Relaxed structures: Fm-3m Ir(100) on P63mc AlN(10-10)

11 cells of Ir(100) on 5 of AlN(10-10), with [01-3] along [1-21-3]; the film is strained by −1.3% and −3.3% in the plane and +1.8% along its normal. The learned potential PET-MAD placed the film on the substrate, for up to three pairs of terminations. DFT then relaxed up to 6 Å on each side of the interface, with the rest of the substrate held and the rest of the film rigid, and the same atoms of each slab alone.

The interface (Al70Ir77N70), relaxed in r2SCAN+rVV10:
217
Lattice="3.1016 4.9718 0 -12.4063 4.9718 0 0 0 44.8" pbc="T T F"
N -6.205 3.088 7.075
N -3.103 3.088 7.075
N -0.002 3.088 7.075
N -9.306 8.06 7.075
N -6.205 8.06 7.075
Al -9.308 4.838 7.271
Al -6.206 4.838 7.271
Al -3.104 4.838 7.271
Al -0.003 4.838 7.271
Al -9.308 9.81 7.271
Al -4.653 2.504 7.841
Al -1.552 2.504 7.841
Al 1.55 2.504 7.841
Al -7.755 7.476 7.841
Al -4.653 7.476 7.841
N -10.858 5.576 7.904
N -7.757 5.576 7.904
N -4.655 5.576 7.904
N -1.553 5.576 7.904
N 1.548 5.576 7.904
N -4.654 3.065 9.714
N -1.552 3.065 9.714
N 1.55 3.065 9.714
N -7.755 8.037 9.714
N -4.654 8.037 9.714
Al -10.857 4.949 9.75
Al -7.755 4.949 9.75
Al -4.654 4.949 9.75
Al -1.552 4.949 9.75
Al 1.55 4.949 9.75
N -0.002 0.586 10.601
Al -6.204 2.49 10.597
Al -3.103 2.49 10.597
Al -0.001 2.49 10.597
N -9.306 5.558 10.601
N -6.205 5.558 10.601
N -3.103 5.558 10.601
N -0.002 5.558 10.601
Al -9.306 7.461 10.597
Al -6.204 7.461 10.597
N -6.203 3.066 12.395
N -3.102 3.066 12.395
N 0 3.066 12.395
Al -9.305 4.963 12.395
Al -6.203 4.963 12.395
Al -3.102 4.963 12.395
Al 0 4.963 12.395
N -9.305 8.038 12.395
N -6.203 8.038 12.395
Al -9.305 9.935 12.395
Al -4.652 2.478 13.29
Al -1.551 2.478 13.29
N -10.856 5.552 13.29
N -7.754 5.552 13.29
N -4.652 5.552 13.29
N -1.551 5.552 13.29
N 1.551 5.552 13.29
Al -10.856 7.449 13.29
Al -7.754 7.449 13.29
Al -4.652 7.449 13.29
N -4.652 3.066 15.081
N -1.551 3.066 15.081
N 1.551 3.066 15.081
Al -10.856 4.963 15.081
Al -7.754 4.963 15.081
Al -4.652 4.963 15.081
Al -1.551 4.963 15.081
Al 1.551 4.963 15.081
N -7.754 8.038 15.081
N -4.652 8.038 15.081
N 0 0.58 15.976
Al -3.102 2.478 15.976
Al 0 2.478 15.976
N -9.305 5.552 15.976
N -6.203 5.552 15.976
N -3.102 5.552 15.976
N 0 5.552 15.976
Al -9.305 7.449 15.976
Al -6.203 7.449 15.976
Al -3.102 7.449 15.976
N -6.203 3.066 17.767
N -3.102 3.066 17.767
N 0 3.066 17.767
Al -9.305 4.963 17.767
Al -6.203 4.963 17.767
Al -3.102 4.963 17.767
Al 0 4.963 17.767
N -9.305 8.038 17.767
N -6.203 8.038 17.767
Al -9.305 9.935 17.767
Al -4.652 2.478 18.662
Al -1.551 2.478 18.662
N -10.856 5.552 18.662
N -7.754 5.552 18.662
N -4.652 5.552 18.662
N -1.551 5.552 18.662
N 1.551 5.552 18.662
Al -10.856 7.449 18.662
Al -7.754 7.449 18.662
Al -4.652 7.449 18.662
N -4.646 3.07 20.446
N -1.543 3.064 20.446
N 1.557 3.07 20.45
N -7.752 8.04 20.444
N -4.653 8.043 20.445
Al -10.857 4.965 20.461
Al -7.76 4.967 20.465
Al -4.655 4.967 20.457
Al -1.549 4.962 20.454
Al 1.553 4.968 20.47
Al -3.095 2.471 21.33
Al 0.006 2.484 21.339
N -3.1 5.563 21.338
Al -9.296 7.445 21.326
Al -6.203 7.454 21.333
Al -3.096 7.453 21.322
N 0.009 0.588 21.381
N -0.006 5.548 21.374
N -9.318 5.553 21.384
N -6.208 5.561 21.362
N -6.207 3.093 23.097
N -3.054 3.105 23.086
N 0.023 3.08 23.126
Al -3.077 4.978 23.134
N -9.275 8.059 23.093
N -6.182 8.064 23.108
Al -9.309 4.974 23.203
Al -6.227 4.964 23.168
Al -0.029 4.98 23.2
Al -9.301 9.929 23.185
Al -1.535 2.482 24.042
Al -4.62 2.613 24.022
N -4.641 5.504 23.992
N -7.769 5.634 23.998
N 1.549 5.56 24.003
N -1.588 5.689 23.997
Al -4.632 7.416 23.997
Al -10.807 7.509 24.01
Al -7.724 7.512 24.065
N -10.882 5.541 24.173
Ir -10.288 4.268 26.049
Ir -4.407 4.77 26.011
Ir 1.547 5.198 26.078
Ir -7.974 5.618 26.085
Ir -2.031 6.028 26.076
Ir 0.734 1.576 26.166
Ir -2.939 2.5 26.248
Ir -6.603 3.353 26.207
Ir -0.69 3.789 26.226
Ir -9.426 7.906 26.225
Ir -5.758 7.031 26.272
Ir -4.776 2.934 28.046
Ir 1.153 3.375 28.049
Ir -3.898 6.527 28.049
Ir -7.59 7.469 28.049
Ir -1.083 1.999 28.064
Ir -8.442 3.862 28.05
Ir -2.526 4.299 28.064
Ir -6.175 5.189 28.075
Ir -0.257 5.644 28.075
Ir -9.827 6.093 28.067
Ir -9.005 9.704 28.088
Ir 0.734 1.573 30.032
Ir -2.936 2.48 30.031
Ir -6.603 3.377 30.029
Ir -0.683 3.827 30.025
Ir -10.265 4.284 30.021
Ir -4.348 4.734 30.016
Ir 1.575 5.186 30.012
Ir -8.007 5.644 30.014
Ir -2.085 6.094 30.028
Ir -5.751 7.001 30.028
Ir -9.42 7.899 30.035
Ir -1.103 2.024 31.978
Ir -4.768 2.928 31.978
Ir 1.153 3.38 31.978
Ir -8.434 3.832 31.978
Ir -2.513 4.284 31.978
Ir -6.178 5.188 31.978
Ir -0.257 5.64 31.978
Ir -9.844 6.092 31.978
Ir -3.922 6.544 31.978
Ir -7.588 7.447 31.978
Ir -8.998 9.707 31.978
Ir 0.731 1.571 33.939
Ir -2.935 2.475 33.939
Ir -6.6 3.379 33.939
Ir -0.679 3.831 33.939
Ir -10.265 4.283 33.939
Ir -4.344 4.735 33.939
Ir 1.577 5.187 33.939
Ir -8.01 5.639 33.939
Ir -2.089 6.091 33.939
Ir -5.754 6.995 33.939
Ir -9.42 7.899 33.939
Ir -1.099 2.022 35.891
Ir -4.765 2.926 35.891
Ir 1.157 3.378 35.891
Ir -8.43 3.83 35.891
Ir -2.509 4.282 35.891
Ir -6.174 5.186 35.891
Ir -0.253 5.638 35.891
Ir -9.84 6.09 35.891
Ir -3.919 6.542 35.891
Ir -7.584 7.446 35.891
Ir -8.994 9.705 35.891
Ir 0.737 1.569 37.766
Ir -2.928 2.473 37.766
Ir -6.594 3.377 37.766
Ir -0.673 3.829 37.766
Ir -10.259 4.281 37.766
Ir -4.338 4.733 37.766
Ir 1.583 5.185 37.766
Ir -8.004 5.637 37.766
Ir -2.083 6.089 37.766
Ir -5.748 6.993 37.766
Ir -9.414 7.897 37.766

The strained slab of Fm-3m Ir(100) alone (Ir77), relaxed in r2SCAN+rVV10:
77
Lattice="3.1016 4.9718 0 -12.4063 4.9718 0 0 0 25.6" pbc="T T F"
Ir 0.733 1.576 7.015
Ir -2.933 2.48 7.015
Ir -6.598 3.384 7.015
Ir -0.677 3.836 7.015
Ir -10.264 4.288 7.015
Ir -4.342 4.74 7.015
Ir 1.579 5.192 7.015
Ir -8.008 5.644 7.015
Ir -2.087 6.096 7.015
Ir -5.752 7 7.015
Ir -9.418 7.904 7.015
Ir -1.1 2.029 8.884
Ir -4.765 2.933 8.884
Ir 1.156 3.385 8.884
Ir -8.431 3.836 8.884
Ir -2.509 4.288 8.884
Ir -6.175 5.192 8.884
Ir -0.254 5.644 8.884
Ir -9.84 6.096 8.884
Ir -3.919 6.548 8.884
Ir -7.585 7.452 8.884
Ir -8.995 9.712 8.884
Ir 0.733 1.577 10.846
Ir -2.933 2.481 10.846
Ir -6.598 3.385 10.846
Ir -0.677 3.837 10.846
Ir -10.264 4.289 10.846
Ir -4.343 4.741 10.846
Ir 1.579 5.193 10.846
Ir -8.008 5.645 10.846
Ir -2.087 6.097 10.846
Ir -5.752 7 10.846
Ir -9.418 7.904 10.846
Ir -1.101 2.029 12.8
Ir -4.766 2.933 12.8
Ir 1.155 3.385 12.8
Ir -8.432 3.837 12.8
Ir -2.511 4.289 12.8
Ir -6.176 5.193 12.8
Ir -0.255 5.645 12.8
Ir -9.842 6.097 12.8
Ir -3.921 6.549 12.8
Ir -7.586 7.453 12.8
Ir -8.996 9.713 12.8
Ir 0.733 1.576 14.761
Ir -2.933 2.48 14.761
Ir -6.598 3.384 14.761
Ir -0.677 3.836 14.761
Ir -10.264 4.288 14.761
Ir -4.343 4.74 14.761
Ir 1.579 5.192 14.761
Ir -8.008 5.644 14.761
Ir -2.087 6.096 14.761
Ir -5.752 7 14.761
Ir -9.418 7.904 14.761
Ir -1.097 2.027 16.713
Ir -4.763 2.931 16.713
Ir 1.158 3.383 16.713
Ir -8.428 3.835 16.713
Ir -2.507 4.287 16.713
Ir -6.173 5.191 16.713
Ir -0.251 5.643 16.713
Ir -9.838 6.095 16.713
Ir -3.917 6.547 16.713
Ir -7.582 7.451 16.713
Ir -8.992 9.711 16.713
Ir 0.739 1.574 18.588
Ir -2.927 2.478 18.588
Ir -6.592 3.382 18.588
Ir -0.671 3.834 18.588
Ir -10.258 4.286 18.588
Ir -4.336 4.738 18.588
Ir 1.585 5.19 18.588
Ir -8.002 5.642 18.588
Ir -2.081 6.094 18.588
Ir -5.746 6.998 18.588
Ir -9.412 7.902 18.588
